Relaxed structures from a DFT study of the etch step (*O)SiF3 + COF2(g) → *OCOF + SiF4(g) (COF2 breaking the last Si-O back bond; once the site has reacted with 1 HF) on α-quartz SiO2(0001) with 9.7 geminal silanols per nm²

They can include metastable forms, forms that only their symmetry keeps from distorting, and reference structures, such as a clean host or a free molecule. Many lattices were held, and may come from another functional. Learned potentials proposed many of the starting structures, and made any amorphous part.

A slab (1 C, 1 F, 27 H, 83 O and 34 Si atoms), relaxed in r2SCAN+rVV10 with the first 56 atoms held:
146
Lattice="12.8783 0 0 -6.4392 11.153 0 0 0 25" pbc="T T F"
O 4.898 0.035 6
H 0.004 0.703 6.009
O 0.299 1.628 6
H 8.283 2.296 6.009
O 8.578 3.221 6
H 3.683 3.89 6.009
O 3.978 4.815 6
H -0.916 5.483 6.009
O -0.621 6.408 6
H 7.363 7.076 6.009
O 7.658 8.001 6
H 2.764 8.669 6.009
O 3.058 9.595 6
H -1.836 10.263 6.009
H 6.634 0.006 6.192
H 2.035 1.599 6.192
H 10.314 3.192 6.192
H 5.714 4.786 6.192
H 1.115 6.379 6.192
H -3.484 7.972 6.192
H 4.794 9.565 6.192
O 7.541 0.274 6.441
O 2.942 1.867 6.441
O -1.658 3.46 6.441
O 6.621 5.053 6.441
O 2.022 6.647 6.441
O -2.578 8.24 6.441
O 5.701 9.833 6.441
Si 4.106 0.968 7.098
Si -0.493 2.562 7.098
Si 7.786 4.155 7.098
Si 3.187 5.748 7.098
Si -1.413 7.341 7.098
Si 6.866 8.935 7.098
Si 2.267 10.528 7.098
O 9.677 0.513 7.697
O 5.077 2.107 7.697
O 0.478 3.7 7.697
O 8.757 5.293 7.697
O 4.157 6.887 7.697
O -0.442 8.48 7.697
O -5.042 10.073 7.697
O -0.869 1.538 8.291
O 7.41 3.131 8.291
O 2.81 4.724 8.291
O -1.789 6.317 8.291
O 6.49 7.911 8.291
O 1.891 9.504 8.291
O -2.709 11.097 8.291
Si 10.744 0.739 8.89
Si 6.144 2.333 8.89
Si 1.545 3.926 8.89
Si -3.054 5.519 8.89
Si 5.225 7.113 8.89
Si 0.625 8.706 8.89
Si -3.974 10.299 8.89
O 6.696 0.914 9.426
O 2.047 2.528 9.544
O 10.299 4.112 9.51
O 5.699 5.69 9.483
O 1.073 7.284 9.491
O -3.476 8.89 9.477
O 4.775 10.467 9.477
O 10.066 1.579 10.092
O 5.479 3.147 10.115
O 0.852 4.763 10.087
O 9.129 6.386 10.088
O 4.484 7.932 10.064
O -0.057 9.545 10.088
O -4.664 11.133 10.086
Si -0.087 11.056 10.631
Si 1.712 1.458 10.717
Si 10.016 3.067 10.713
Si 5.427 4.656 10.694
Si 0.819 6.251 10.707
Si -3.751 7.883 10.713
Si 4.425 9.425 10.664
O 4.858 0.213 11.154
O 0.234 1.685 11.314
O 2.946 9.689 11.266
O 8.551 3.265 11.361
O 3.965 4.837 11.356
O -0.607 6.435 11.438
O 7.725 8.234 11.437
O 6.563 4.904 11.815
O 1.987 6.497 11.797
O -2.579 8.091 11.801
O 5.494 9.588 11.846
O 7.388 0.123 11.851
O 2.788 1.589 11.943
O -1.735 3.295 11.854
Si 4.151 0.892 12.415
Si 2.295 10.601 12.435
Si -0.439 2.577 12.487
Si 7.836 4.179 12.492
Si 3.273 5.796 12.463
Si -1.339 7.379 12.535
Si 6.856 9.057 12.528
O 9.78 0.566 12.928
O 0.679 3.611 13.015
O 8.909 5.239 13.045
O 4.352 6.874 12.963
O -0.273 8.466 13.076
O -5.216 10.355 13.079
O 5.096 1.913 13.197
O -2.509 10.725 13.417
O 7.32 3.282 13.73
O 1.925 9.725 13.744
H -5.749 10.841 13.727
O -0.858 1.663 13.751
O 2.807 4.969 13.767
O -1.853 6.57 13.828
O 6.496 8.119 13.789
Si 10.729 0.805 14.233
Si 1.567 4.071 14.289
Si -3.02 5.558 14.331
Si 5.265 7.198 14.272
Si 0.726 8.804 14.301
Si 6.12 2.411 14.358
C -3.133 10.614 14.549
O 4.966 10.64 14.842
O -2.119 4.307 14.861
O 6.014 5.932 14.94
O 1.438 7.543 15.008
F -3.082 9.349 14.96
O 6.923 1.226 15.11
H 2.225 1.957 15.094
H 1.029 6.65 15.126
H 4.547 9.796 15.1
O 2.786 0.302 15.228
O 2.301 2.924 15.154
H 10.352 3.471 15.168
H -0.334 4.796 15.211
O 0.62 5.024 15.22
H 5.591 5.086 15.188
H 6.573 0.338 15.318
H 8.917 1.568 15.316
O 9.878 1.724 15.286
O 5.232 3.358 15.348
H 3.367 7.813 15.297
O 4.316 8.038 15.309
H 4.266 3.211 15.351
H 7.996 6.224 15.367
O -0.07 9.745 15.396
O 8.956 6.186 15.507
H -0.689 9.308 15.989

A slab (1 C, 1 F, 27 H, 83 O and 34 Si atoms), relaxed in r2SCAN+rVV10 with the first 56 atoms held:
146
Lattice="12.8783 0 0 -6.4392 11.153 0 0 0 25" pbc="T T F"
O 4.898 0.035 6
H 0.004 0.703 6.009
O 0.299 1.628 6
H 8.283 2.296 6.009
O 8.578 3.221 6
H 3.683 3.89 6.009
O 3.978 4.815 6
H -0.916 5.483 6.009
O -0.621 6.408 6
H 7.363 7.076 6.009
O 7.658 8.001 6
H 2.764 8.669 6.009
O 3.058 9.595 6
H -1.836 10.263 6.009
H 6.634 0.006 6.192
H 2.035 1.599 6.192
H 10.314 3.192 6.192
H 5.714 4.786 6.192
H 1.115 6.379 6.192
H -3.484 7.972 6.192
H 4.794 9.565 6.192
O 7.541 0.274 6.441
O 2.942 1.867 6.441
O -1.658 3.46 6.441
O 6.621 5.053 6.441
O 2.022 6.647 6.441
O -2.578 8.24 6.441
O 5.701 9.833 6.441
Si 4.106 0.968 7.098
Si -0.493 2.562 7.098
Si 7.786 4.155 7.098
Si 3.187 5.748 7.098
Si -1.413 7.341 7.098
Si 6.866 8.935 7.098
Si 2.267 10.528 7.098
O 9.677 0.513 7.697
O 5.077 2.107 7.697
O 0.478 3.7 7.697
O 8.757 5.293 7.697
O 4.157 6.887 7.697
O -0.442 8.48 7.697
O -5.042 10.073 7.697
O -0.869 1.538 8.291
O 7.41 3.131 8.291
O 2.81 4.724 8.291
O -1.789 6.317 8.291
O 6.49 7.911 8.291
O 1.891 9.504 8.291
O -2.709 11.097 8.291
Si 10.744 0.739 8.89
Si 6.144 2.333 8.89
Si 1.545 3.926 8.89
Si -3.054 5.519 8.89
Si 5.225 7.113 8.89
Si 0.625 8.706 8.89
Si -3.974 10.299 8.89
O 6.703 0.917 9.427
O 2.046 2.528 9.541
O 10.289 4.108 9.506
O 5.695 5.689 9.484
O 1.077 7.287 9.5
O -3.477 8.888 9.474
O 4.784 10.471 9.483
O 10.05 1.573 10.086
O 5.479 3.147 10.114
O 0.851 4.764 10.086
O 9.131 6.389 10.09
O 4.494 7.934 10.068
O -0.056 9.545 10.087
O -4.663 11.135 10.087
Si -0.086 11.056 10.628
Si 1.721 1.461 10.719
Si 9.993 3.061 10.704
Si 5.425 4.655 10.695
Si 0.822 6.249 10.711
Si -3.745 7.887 10.715
Si 4.438 9.427 10.67
O 4.857 0.212 11.138
O 0.243 1.693 11.322
O 2.956 9.687 11.267
O 8.53 3.263 11.354
O 3.962 4.828 11.36
O -0.603 6.435 11.446
O 7.742 8.249 11.454
O -1.764 3.282 11.848
O 6.556 4.909 11.82
O 1.985 6.483 11.81
O -2.565 8.098 11.793
O 7.392 0.114 11.851
O 2.806 1.603 11.932
O 5.505 9.59 11.854
Si 4.169 0.903 12.407
Si 2.301 10.596 12.434
Si -0.455 2.589 12.473
Si 7.832 4.186 12.49
Si 3.267 5.775 12.474
Si -1.334 7.386 12.536
Si 6.87 9.07 12.546
O 9.788 0.562 12.926
O 0.618 3.679 12.984
O 8.916 5.247 13.025
O 4.338 6.852 12.99
O 5.147 1.925 13.149
O -0.268 8.47 13.085
O -5.22 10.37 13.117
O -2.519 10.739 13.399
O 7.332 3.305 13.746
O 1.94 9.715 13.744
H -5.792 10.876 13.714
O -0.855 1.684 13.755
O 2.796 4.924 13.768
O -1.855 6.581 13.831
O 6.497 8.109 13.789
Si 10.729 0.82 14.23
Si 6.137 2.402 14.345
Si 1.519 4.076 14.267
Si -3.03 5.572 14.321
Si 5.266 7.197 14.282
Si 0.741 8.798 14.305
C -2.728 10.696 14.683
O -2.131 4.321 14.861
O 4.975 10.667 14.862
O 2.239 2.833 15.03
O 6.002 5.931 14.965
O 1.455 7.525 14.997
F -2.957 9.428 15.045
O 6.967 1.218 15.074
H 1.027 6.649 15.141
H 4.561 9.812 15.098
H 10.336 3.483 15.156
H -0.375 4.798 15.196
H 5.574 5.08 15.19
H 6.591 0.358 15.341
H 8.907 1.579 15.294
O 9.87 1.739 15.276
O 5.234 3.33 15.34
O 0.588 4.988 15.252
H 3.378 7.831 15.305
O 4.326 8.058 15.311
H 4.294 3.086 15.387
H 7.975 6.218 15.353
O -0.039 9.733 15.413
O 3.737 0.425 15.49
O 8.936 6.202 15.488
H 1.752 2.194 15.554
H -0.655 9.305 16.016

A slab (1 C, 1 F, 27 H, 83 O and 34 Si atoms), relaxed in r2SCAN+rVV10 with the first 56 atoms held:
146
Lattice="12.8783 0 0 -6.4392 11.153 0 0 0 25" pbc="T T F"
O 4.898 0.035 6
H 0.004 0.703 6.009
O 0.299 1.628 6
H 8.283 2.296 6.009
O 8.578 3.221 6
H 3.683 3.89 6.009
O 3.978 4.815 6
H -0.916 5.483 6.009
O -0.621 6.408 6
H 7.363 7.076 6.009
O 7.658 8.001 6
H 2.764 8.669 6.009
O 3.058 9.595 6
H -1.836 10.263 6.009
H 6.634 0.006 6.192
H 2.035 1.599 6.192
H 10.314 3.192 6.192
H 5.714 4.786 6.192
H 1.115 6.379 6.192
H -3.484 7.972 6.192
H 4.794 9.565 6.192
O 7.541 0.274 6.441
O 2.942 1.867 6.441
O -1.658 3.46 6.441
O 6.621 5.053 6.441
O 2.022 6.647 6.441
O -2.578 8.24 6.441
O 5.701 9.833 6.441
Si 4.106 0.968 7.098
Si -0.493 2.562 7.098
Si 7.786 4.155 7.098
Si 3.187 5.748 7.098
Si -1.413 7.341 7.098
Si 6.866 8.935 7.098
Si 2.267 10.528 7.098
O 9.677 0.513 7.697
O 5.077 2.107 7.697
O 0.478 3.7 7.697
O 8.757 5.293 7.697
O 4.157 6.887 7.697
O -0.442 8.48 7.697
O -5.042 10.073 7.697
O -0.869 1.538 8.291
O 7.41 3.131 8.291
O 2.81 4.724 8.291
O -1.789 6.317 8.291
O 6.49 7.911 8.291
O 1.891 9.504 8.291
O -2.709 11.097 8.291
Si 10.744 0.739 8.89
Si 6.144 2.333 8.89
Si 1.545 3.926 8.89
Si -3.054 5.519 8.89
Si 5.225 7.113 8.89
Si 0.625 8.706 8.89
Si -3.974 10.299 8.89
O 6.676 0.914 9.442
O 10.294 4.106 9.501
O 5.697 5.691 9.485
O 1.078 7.286 9.493
O -3.478 8.888 9.476
O 4.788 10.469 9.471
O 2.049 2.532 9.55
O 10.058 1.574 10.089
O 5.474 3.15 10.111
O 0.847 4.765 10.084
O 9.14 6.382 10.092
O 4.489 7.934 10.065
O -0.057 9.545 10.09
O -4.665 11.139 10.083
Si -0.091 11.051 10.648
Si 1.719 1.46 10.723
Si 10.004 3.064 10.705
Si 5.423 4.657 10.695
Si 0.815 6.252 10.706
Si -3.748 7.88 10.711
Si 4.437 9.43 10.66
O 4.859 0.183 11.205
O 0.246 1.699 11.332
O 2.958 9.702 11.255
O 8.539 3.268 11.352
O 3.961 4.837 11.359
O -0.616 6.445 11.428
O 7.713 8.198 11.419
O -1.751 3.292 11.847
O 6.555 4.904 11.82
O 1.977 6.489 11.805
O -2.582 8.111 11.803
O 5.508 9.596 11.84
O 7.402 0.127 11.852
O 2.794 1.588 11.949
Si 4.159 0.912 12.445
Si 2.317 10.612 12.429
Si -0.445 2.601 12.484
Si 7.84 4.192 12.485
Si 3.268 5.794 12.467
Si -1.335 7.396 12.529
Si 6.868 9.045 12.511
O 9.807 0.578 12.916
O 0.635 3.683 12.999
O 8.917 5.261 13.017
O 4.345 6.87 12.974
O -5.147 10.319 13.023
O -0.255 8.473 13.06
O 5.118 1.972 13.164
O -2.444 10.812 13.537
H -5.651 10.867 13.641
O 7.347 3.306 13.742
O 1.965 9.729 13.735
O -0.845 1.695 13.764
O 2.803 4.953 13.77
O -1.854 6.589 13.822
O 6.496 8.125 13.782
Si 10.741 0.823 14.229
Si 6.147 2.416 14.343
Si 1.512 4.135 14.282
Si -3.03 5.583 14.316
Si 5.263 7.212 14.274
Si 0.746 8.825 14.285
C -3.014 10.523 14.663
O -2.127 4.329 14.844
O 4.983 10.664 14.85
O 6.015 5.948 14.947
O 1.493 7.558 14.959
F 2.555 0.315 15.065
O 6.934 1.211 15.074
O 2.23 2.935 15.117
H 4.563 9.816 15.095
H 6.613 0.297 15.244
H 10.341 3.496 15.154
H -0.4 4.857 15.175
O 0.562 5.054 15.236
H 5.597 5.101 15.197
H 1.035 6.714 15.169
H 8.919 1.573 15.303
O 9.879 1.738 15.276
H 4.296 3.2 15.343
H 7.974 6.23 15.345
H 3.367 7.847 15.281
O 4.32 8.059 15.305
O 5.257 3.344 15.357
O -2.796 9.574 15.352
O -0.063 9.742 15.371
O 8.933 6.192 15.487
H -1.001 9.5 15.508
H 1.696 2.343 15.653

A slab (1 C, 1 F, 27 H, 83 O and 34 Si atoms), relaxed in r2SCAN+rVV10 with the first 56 atoms held:
146
Lattice="12.8783 0 0 -6.4392 11.153 0 0 0 25" pbc="T T F"
O 4.898 0.035 6
H 0.004 0.703 6.009
O 0.299 1.628 6
H 8.283 2.296 6.009
O 8.578 3.221 6
H 3.683 3.89 6.009
O 3.978 4.815 6
H -0.916 5.483 6.009
O -0.621 6.408 6
H 7.363 7.076 6.009
O 7.658 8.001 6
H 2.764 8.669 6.009
O 3.058 9.595 6
H -1.836 10.263 6.009
H 6.634 0.006 6.192
H 2.035 1.599 6.192
H 10.314 3.192 6.192
H 5.714 4.786 6.192
H 1.115 6.379 6.192
H -3.484 7.972 6.192
H 4.794 9.565 6.192
O 7.541 0.274 6.441
O 2.942 1.867 6.441
O -1.658 3.46 6.441
O 6.621 5.053 6.441
O 2.022 6.647 6.441
O -2.578 8.24 6.441
O 5.701 9.833 6.441
Si 4.106 0.968 7.098
Si -0.493 2.562 7.098
Si 7.786 4.155 7.098
Si 3.187 5.748 7.098
Si -1.413 7.341 7.098
Si 6.866 8.935 7.098
Si 2.267 10.528 7.098
O 9.677 0.513 7.697
O 5.077 2.107 7.697
O 0.478 3.7 7.697
O 8.757 5.293 7.697
O 4.157 6.887 7.697
O -0.442 8.48 7.697
O -5.042 10.073 7.697
O -0.869 1.538 8.291
O 7.41 3.131 8.291
O 2.81 4.724 8.291
O -1.789 6.317 8.291
O 6.49 7.911 8.291
O 1.891 9.504 8.291
O -2.709 11.097 8.291
Si 10.744 0.739 8.89
Si 6.144 2.333 8.89
Si 1.545 3.926 8.89
Si -3.054 5.519 8.89
Si 5.225 7.113 8.89
Si 0.625 8.706 8.89
Si -3.974 10.299 8.89
O 6.697 0.915 9.426
O 2.046 2.528 9.546
O 10.297 4.112 9.51
O 5.7 5.691 9.483
O 1.075 7.285 9.494
O -3.477 8.889 9.478
O 4.776 10.467 9.478
O 10.066 1.579 10.091
O 5.479 3.147 10.116
O 0.852 4.764 10.088
O 9.128 6.386 10.088
O 4.484 7.931 10.064
O -0.059 9.545 10.087
O -4.664 11.133 10.086
Si -0.09 11.056 10.629
Si 1.711 1.458 10.718
Si 10.014 3.066 10.713
Si 5.427 4.656 10.694
Si 0.82 6.251 10.709
Si -3.752 7.882 10.713
Si 4.422 9.425 10.664
O 4.855 0.215 11.148
O 0.231 1.683 11.313
O 2.942 9.689 11.263
O 8.548 3.263 11.36
O 3.963 4.836 11.354
O -0.607 6.436 11.439
O 7.724 8.235 11.438
O 6.561 4.903 11.816
O 1.985 6.497 11.801
O -2.58 8.091 11.801
O 5.49 9.586 11.847
O 7.383 0.12 11.852
O 2.786 1.588 11.945
O -1.738 3.294 11.855
Si 4.148 0.886 12.414
Si 2.29 10.597 12.434
Si -0.443 2.573 12.486
Si 7.833 4.176 12.492
Si 3.272 5.793 12.463
Si -1.341 7.379 12.535
Si 6.853 9.058 12.529
O 9.774 0.564 12.926
O 0.677 3.605 13.015
O 8.908 5.235 13.045
O 4.352 6.869 12.966
O -0.274 8.466 13.078
O -5.223 10.359 13.078
O 5.093 1.903 13.202
O -2.514 10.712 13.406
O -0.864 1.659 13.749
O 7.315 3.279 13.729
O 1.922 9.72 13.742
H -5.76 10.848 13.721
O 2.805 4.962 13.765
O -1.855 6.569 13.827
O 6.493 8.12 13.791
Si 10.721 0.804 14.231
Si 1.563 4.069 14.289
Si -3.022 5.557 14.331
Si 5.265 7.197 14.274
Si 0.721 8.804 14.305
Si 6.116 2.409 14.36
C -3.137 10.607 14.54
O 4.957 10.638 14.842
O -2.119 4.307 14.862
O 6.015 5.934 14.945
F -3.104 9.343 14.949
O 1.427 7.546 15.025
O 6.921 1.228 15.116
H 2.231 1.957 15.085
H 1.022 6.649 15.127
H 4.538 9.792 15.095
O 2.797 0.304 15.219
O 2.286 2.924 15.167
H 10.351 3.471 15.168
H -0.339 4.798 15.203
O 0.615 5.028 15.213
H 5.592 5.085 15.188
H 6.572 0.338 15.322
H 8.908 1.568 15.31
O 9.87 1.723 15.283
O 5.228 3.359 15.346
H 3.364 7.81 15.298
O 4.313 8.036 15.309
H 4.263 3.21 15.357
H 7.993 6.221 15.365
O -0.078 9.749 15.395
O 8.953 6.187 15.505
H -0.6 9.306 16.07
